Relaxed surfaces of TlTe (Fm-3m)

Miller indices refer to the conventional cell with roughly a = 6.4 Å. A slab's termination, or an adsorbate's site, needn't be the most stable one. Unless it was free, the lattice is the bulk crystal's, which may come from another functional.

A (100) slab (5 Te and 5 Tl atoms), relaxed in r2SCAN:
10
Lattice="4.5169 0 0 0 4.5169 0 0 0 27.1757" pbc="T T F"
Te 2.258 2.258 6.808
Tl 0 0 7.101
Tl 2.258 2.258 10.128
Te 0 0 10.252
Tl 0 0 13.588
Te 2.258 2.258 13.588
Te 0 0 16.923
Tl 2.258 2.258 17.048
Tl 0 0 20.075
Te 2.258 2.258 20.367

A (111) slab (8 Te and 8 Tl atoms), relaxed in r2SCAN with the first 8 atoms held:
16
Lattice="4.5169 0 0 0 7.8235 0 0 0 27.3081" pbc="T T F"
Te 2.258 1.304 10.888
Te 0 5.216 10.888
Tl 0 2.608 12.732
Tl 2.258 6.52 12.732
Te 0 0 14.576
Te 2.258 3.912 14.576
Tl 2.258 1.304 16.42
Tl 0 5.216 16.42
Te 0 0.012 6.74
Te 2.258 3.923 6.74
Tl 2.258 1.319 8.084
Tl 0 5.231 8.084
Te 0 2.588 18.364
Te 2.258 6.499 18.364
Tl 2.258 3.901 20.188
Tl 0 7.813 20.188

A (311) slab (16 Te and 16 Tl atoms), relaxed in r2SCAN with the first 14 atoms held:
32
Lattice="7.8235 0 0 2.6078 8.6492 0 0 0 29.8081" pbc="T T F"
Tl 2.608 3.931 12.015
Tl 3.912 8.256 12.015
Te 3.912 1.179 12.978
Te 5.216 5.504 12.978
Tl 6.52 2.752 13.941
Tl 7.824 7.077 13.941
Te 0 0 14.904
Te 1.304 4.325 14.904
Tl 2.608 1.573 15.867
Tl 3.912 5.897 15.867
Te 5.216 3.145 16.83
Te 6.52 7.47 16.83
Tl 6.52 0.393 17.793
Tl 7.824 4.718 17.793
Te 8.284 4.619 6.936
Te 4.636 8.059 7.984
Tl 2.617 6.004 8.297
Tl 1.424 2.25 8.359
Te 4.049 3.497 8.858
Tl 6.571 5.248 9.745
Tl 5.089 0.684 9.985
Te 7.831 2.35 10.946
Te 9.238 6.644 10.975
Te 2.497 6.33 18.833
Te 1.296 1.975 18.862
Tl 4.039 3.64 19.823
Tl 5.165 7.726 20.064
Te 5.078 0.827 20.95
Tl 7.704 2.074 21.449
Tl 9.119 6.969 21.511
Te 7.1 4.914 21.824
Te 3.451 8.355 22.872

A (210) slab (11 Te and 11 Tl atoms), relaxed in r2SCAN:
22
Lattice="6.3879 0 0 -3.1939 7.1419 0 0 0 28.6837" pbc="T T F"
Te 3.194 0.64 6.928
Tl 0 0.585 7.211
Te 0 3.421 8.456
Tl 3.194 3.174 8.676
Tl 0 6.221 9.6
Te 3.194 6.109 9.955
Tl 0 1.727 11.343
Te 3.194 1.626 11.407
Te 0 4.421 12.873
Tl 3.194 4.338 13.009
Te 0 0 14.342
Tl 3.194 0 14.342
Tl 0 2.804 15.675
Te 3.194 2.721 15.811
Tl 3.194 5.415 17.341
Te 0 5.516 17.277
Te 0 1.033 18.729
Tl 3.194 0.921 19.083
Tl 0 3.968 20.008
Te 3.194 3.721 20.228
Tl 3.194 6.557 21.472
Te 0 6.502 21.756
